Relaxed surfaces of Ag3AuTe2 (I4132)

Miller indices refer to the conventional cell with roughly a = 10.4 Å. A slab's termination, or an adsorbate's site, needn't be the most stable one. Unless it was free, the lattice is the bulk crystal's, which may come from another functional.

A (321) slab (48 Ag, 16 Au and 32 Te atoms), relaxed in r2SCAN+rVV10 with the first 31 atoms held:
96
Lattice="8.9774 0 0 -2.9925 22.3935 0 0 0 25.1863" pbc="T T F"
Te 1.364 17.948 10.541
Te 6.117 17.877 10.908
Ag -2.135 22.34 10.959
Ag 5.346 8.168 11.162
Au 2.244 15.595 11.356
Ag 0.639 11.826 11.55
Ag 2.135 8.851 11.753
Ag 6.843 10.68 11.947
Ag -0.639 16.278 11.947
Au 2.244 2.399 12.048
Te 4.885 2.399 12.048
Te 8.581 2.399 12.048
Au -0.748 7.998 12.048
Ag 5.127 5.316 12.15
Ag 0.639 22.111 12.15
Te 3.125 13.243 12.171
Ag 5.127 15.425 12.243
Te -1.628 13.525 12.415
Ag 3.631 18.048 12.445
Au 2.244 5.998 12.741
Ag -0.639 5.145 13.037
Te 3.125 20.865 13.067
Ag 0.858 18.965 13.239
Te -1.628 20.512 13.189
Te 4.357 9.95 13.311
Te 0.132 9.88 13.678
Ag 0.858 14.342 13.729
Ag 8.339 0.171 13.932
Au 5.237 7.598 14.126
Ag 3.631 3.828 14.32
Ag 5.127 0.853 14.523
Te 4.077 14.528 7.29
Te -0.253 14.862 7.364
Te 5.405 3.464 7.713
Te 1.093 3.157 7.842
Ag 6.532 13.348 8.135
Te 4.117 21.159 8.053
Au 8.877 0.698 8.257
Ag 5.239 0.85 8.328
Ag 1.688 13.034 8.418
Ag 2.11 16.008 8.585
Au 2.556 1.194 8.815
Au -0.719 11.319 9.105
Ag -1.12 16.794 9.062
Ag 7.589 3.088 9.189
Te 1.715 10.278 9.226
Te 5.61 10.811 9.152
Ag -2.374 20.256 9.153
Au 5.005 16.048 9.297
Ag 7.378 8.743 9.37
Te 0.239 21.167 9.518
Ag 0.842 7.577 9.554
Ag 3.549 3.668 9.671
Ag 4.2 13.235 9.717
Au -0.426 14.111 10.021
Ag 0.92 4.542 10.334
Te 7.435 6.106 10.307
Te 3.26 6.453 10.314
Ag 7.018 0.509 10.496
Ag 3.963 19.954 10.464
Ag 5.099 12.511 14.266
Ag 5.115 19.349 14.411
Ag 1.008 2.489 14.696
Ag 2.316 8.272 14.699
Au 2.035 16.799 14.678
Te -0.678 16.906 14.847
Au -0.547 22.345 14.838
Te 6.129 5.196 14.949
Te 4.641 16.557 14.921
Te 1.318 5.268 15.126
Ag 6.588 10.024 15.151
Ag -1.041 12.741 15.175
Au 2.472 19.644 15.499
Ag 3.059 14.017 15.608
Ag -1.56 19.675 15.86
Te 7.509 1.452 16.349
Ag 3.831 6.401 16.264
Ag 0.126 9.195 16.359
Au 0.401 14.987 16.379
Ag 6.865 7.271 16.533
Ag 3.626 11.297 16.642
Te 3.623 1.567 16.8
Te 5.639 13.292 16.832
Ag 0.487 18.122 16.967
Ag 4.844 18.447 17.03
Ag 1.071 1.029 17.139
Te 1.053 12.614 17.221
Ag 2.599 21.949 17.168
Au 5.289 21.367 17.26
Te 2.752 8.655 17.511
Ag 7.387 11.276 17.573
Au 5.294 9.321 17.707
Ag -0.002 21.25 17.652
Te 2.457 19.397 18.242
Te -2.088 19.682 18.557
Te 7.7 8.749 18.665

A (431) slab (72 Ag, 24 Au and 48 Te atoms), relaxed in r2SCAN+rVV10 with the first 93 atoms held:
144
Lattice="8.9774 0 0 2.9925 30.5172 0 0 0 30.5894" pbc="T T F"
Au 2.244 15.845 11.408
Te 4.885 15.845 11.408
Te 8.581 15.845 11.408
Te 3.125 0.846 11.678
Ag 11.112 22.297 11.7
Ag 5.127 18.741 11.774
Ag 9.616 25.278 11.768
Au 8.229 21.421 11.917
Au 11.222 29.05 11.917
Ag 3.85 5.285 12.134
Ag 3.85 9.934 12.066
Te 6.117 11.841 12.066
Ag 6.843 24.101 12.059
Te 1.364 11.478 12.156
Au 2.244 19.367 12.425
Te 3.125 26.633 12.515
Ag 8.339 18.49 12.642
Ag 8.339 29.676 12.567
Te 7.349 26.892 12.784
Ag 5.127 28.8 12.784
Ag 8.339 13.455 13.082
Ag 0.639 0.877 13.225
Ag 6.624 4.949 13.299
Te 2.596 7.629 13.441
Au 5.237 7.629 13.441
Te 7.877 7.629 13.441
Te 4.357 23.251 13.352
Ag 5.127 14.081 13.733
Te 9.109 23.147 13.711
Ag 8.12 10.524 13.807
Ag 3.631 17.062 13.801
Au 2.244 13.205 13.95
Au 5.237 20.834 13.95
Ag 6.843 1.718 14.098
Te 9.109 3.625 14.099
Ag 9.835 15.885 14.092
Te 4.357 3.262 14.189
Ag 9.835 27.587 14.167
Au 5.237 11.151 14.458
Te 6.117 18.417 14.548
Ag 2.354 21.46 14.6
Ag 2.354 10.274 14.675
Te 10.342 18.676 14.817
Ag 8.12 20.583 14.817
Ag 2.354 5.239 15.115
Ag 6.624 23.178 15.257
Ag 3.631 27.25 15.332
Te 7.349 15.034 15.385
Te 4.885 29.93 15.474
Te 8.581 29.93 15.474
Au 11.222 29.93 15.474
Te 3.125 14.931 15.744
Ag 2.135 2.308 15.84
Ag 8.12 5.865 15.766
Ag 6.624 8.846 15.834
Au 5.237 4.988 15.983
Au 8.229 12.618 15.983
Ag 3.85 7.669 16.125
Ag 3.85 24.019 16.131
Te 6.117 25.926 16.132
Ag 3.85 19.37 16.2
Te 10.342 25.563 16.222
Au 8.229 2.934 16.491
Te 9.109 10.201 16.581
Ag 5.346 13.244 16.633
Ag 5.346 2.058 16.708
Te 4.357 10.46 16.85
Ag 2.135 12.367 16.85
Ag 8.339 27.54 17.148
Ag 9.616 14.962 17.29
Te 1.364 6.818 17.418
Ag 6.624 19.034 17.365
Te 2.596 21.714 17.507
Au 5.237 21.714 17.507
Te 7.877 21.714 17.507
Te 6.117 6.715 17.777
Ag 5.127 28.166 17.799
Ag 0.639 0.63 17.867
Ag 8.12 24.609 17.873
Au 2.244 4.402 18.016
Au 11.222 27.289 18.016
Ag 6.843 11.154 18.233
Ag 6.843 15.803 18.164
Te 9.109 17.71 18.165
Ag 9.835 29.97 18.158
Te 4.357 17.347 18.255
Au 5.237 25.235 18.524
Te 3.125 1.985 18.614
Ag 8.339 5.028 18.666
Ag 11.331 24.359 18.741
Te 7.349 2.244 18.883
Ag 5.127 4.151 18.883
Ag 2.354 19.324 19.181
Te 8.785 28.404 7.83
Te 3.849 28.205 8.02
Ag 6.518 26.635 8.089
Ag 6.323 29.399 8.129
Te 5.434 24.342 9.226
Ag 10.873 29.819 9.18
Te 10.634 23.948 9.292
Ag 9.768 21.268 9.44
Ag 7.14 22.212 9.355
Au 8.127 24.727 9.368
Ag 11.018 26.796 9.735
Te 3.149 19.815 9.937
Ag 8.149 30.456 9.885
Te 7.4 19.617 10.045
Ag 9.886 18.119 10.225
Au 4.581 29.808 10.155
Au 8.234 27.53 10.342
Ag 9.884 13.583 10.575
Ag 5.156 26.915 10.558
Ag 5.042 21.652 11.101
Te 7.402 1.035 11.309
Ag 3.663 13.233 11.436
Ag 3.671 6.619 18.868
Au 8.17 13.393 19.344
Ag 2.112 16.103 19.309
Te 5.536 13.29 19.557
Te 1.773 13.33 19.666
Te 7.055 29.034 19.673
Ag 8.353 19.996 19.76
Au 5.418 19.2 19.901
Ag 6.747 22.975 19.866
Te 3.124 29.023 19.949
Au 7.674 26.409 20.014
Ag 3.851 21.751 20.156
Ag 9.576 28.281 20.329
Au 8.54 16.861 20.611
Ag 4.38 15.672 20.728
Te 9.224 24.409 20.697
Ag 5.1 27.171 20.665
Ag 11.359 26.237 20.82
Te 4.556 24.424 21.011
Ag 6.867 14.734 21.478
Te 10.451 20.702 21.635
Ag 1.68 15.117 21.866
Te 6.468 20.797 21.861
Ag 5.996 17.537 22.159
Au 2.02 18.09 22.231
Ag 4.054 19.794 22.309
Ag 8.381 18.92 22.58
Te 8.343 16.147 23.246
Te 3.748 16.402 23.31
